Relaxed surfaces of VO2 (C2/m)

Miller indices refer to the conventional cell with roughly a = 12.0 Å, b = 3.7 Å, c = 6.4 Å, beta = 107.0°. A slab's termination, or an adsorbate's site, needn't be the most stable one. Unless it was free, the lattice is the bulk crystal's, which may come from another functional.

A (001) slab with CO added as an adsorbate (CO33V16, net moment 16 μB), relaxed in r2SCAN with the first 24 atoms held:
50
Lattice="1.8277 5.9988 0 -7.3108 0 0 0 0 25.3135" pbc="T T F"
O -3.655 0.012 6.121
O 0 0.012 6.121
O -5.483 2.239 6.233
O -1.828 2.239 6.233
O -3.655 3.817 6.244
O 0 3.817 6.244
V -3.655 1.785 6.617
V 0 1.785 6.617
V -5.483 4.295 6.61
V -1.828 4.295 6.61
O -5.483 4.378 8.248
O -1.828 4.378 8.248
O -3.655 1.685 8.295
O 0 1.685 8.295
V -3.655 1.835 10.135
V 0 1.835 10.135
O -3.655 3.866 10.132
O 0 3.866 10.132
V -5.483 4.251 10.186
V -1.828 4.251 10.186
O -5.483 2.171 10.487
O -1.828 2.171 10.487
O -3.655 0.027 10.602
O 0 0.027 10.602
O -5.496 4.136 12.206
O -1.82 4.117 12.223
O -3.655 2.011 12.341
O -0.001 2.008 12.348
V -5.473 5.925 12.608
V -1.83 5.898 12.606
O -5.484 0.3 12.667
O -1.828 0.353 12.683
V -5.479 2.331 12.671
V -1.831 2.328 12.878
O -5.482 2.494 14.509
O -1.835 2.497 14.519
O -5.486 5.776 14.536
O -1.825 5.786 14.532
V -5.48 2.414 16.187
V -5.48 5.9 16.166
V -1.839 5.877 16.175
O -5.442 0.295 16.54
V -1.841 2.37 16.503
O -1.875 0.322 16.559
O 0.059 1.874 16.577
O -3.723 1.965 16.594
O -5.511 4.084 16.697
O -1.814 4.254 16.734
C -1.815 2.301 18.626
O -1.794 2.278 19.753

A (001) slab with CO added as an adsorbate (CO33V16, net moment 16 μB), relaxed in r2SCAN with the first 24 atoms held:
50
Lattice="1.8277 5.9988 0 -7.3108 0 0 0 0 25.3135" pbc="T T F"
O -3.655 0.012 6.121
O 0 0.012 6.121
O -5.483 2.239 6.233
O -1.828 2.239 6.233
O -3.655 3.817 6.244
O 0 3.817 6.244
V -3.655 1.785 6.617
V 0 1.785 6.617
V -5.483 4.295 6.61
V -1.828 4.295 6.61
O -5.483 4.378 8.248
O -1.828 4.378 8.248
O -3.655 1.685 8.295
O 0 1.685 8.295
V -3.655 1.835 10.135
V 0 1.835 10.135
O -3.655 3.866 10.132
O 0 3.866 10.132
V -5.483 4.251 10.186
V -1.828 4.251 10.186
O -5.483 2.171 10.487
O -1.828 2.171 10.487
O -3.655 0.027 10.602
O 0 0.027 10.602
O -5.484 4.127 12.211
O -1.827 4.126 12.209
O -3.659 1.984 12.334
O 0.004 1.983 12.339
V -5.482 5.904 12.633
V -1.83 5.899 12.632
O -5.481 0.287 12.682
O -1.83 0.287 12.684
V -5.481 2.323 12.674
V -1.829 2.317 12.665
O -5.472 2.476 14.515
O -1.835 2.471 14.517
O -5.477 5.783 14.573
O -1.836 5.761 14.573
V -1.837 2.342 16.183
V -5.466 2.412 16.197
V -1.843 5.833 16.215
V -5.473 5.91 16.207
O 0.033 1.898 16.548
O -5.445 0.313 16.599
O -1.865 0.367 16.58
O -3.686 1.952 16.566
O -5.498 4.077 16.697
O -1.812 4.163 16.714
O -5.453 5.897 19.204
C -5.31 5.219 20.093
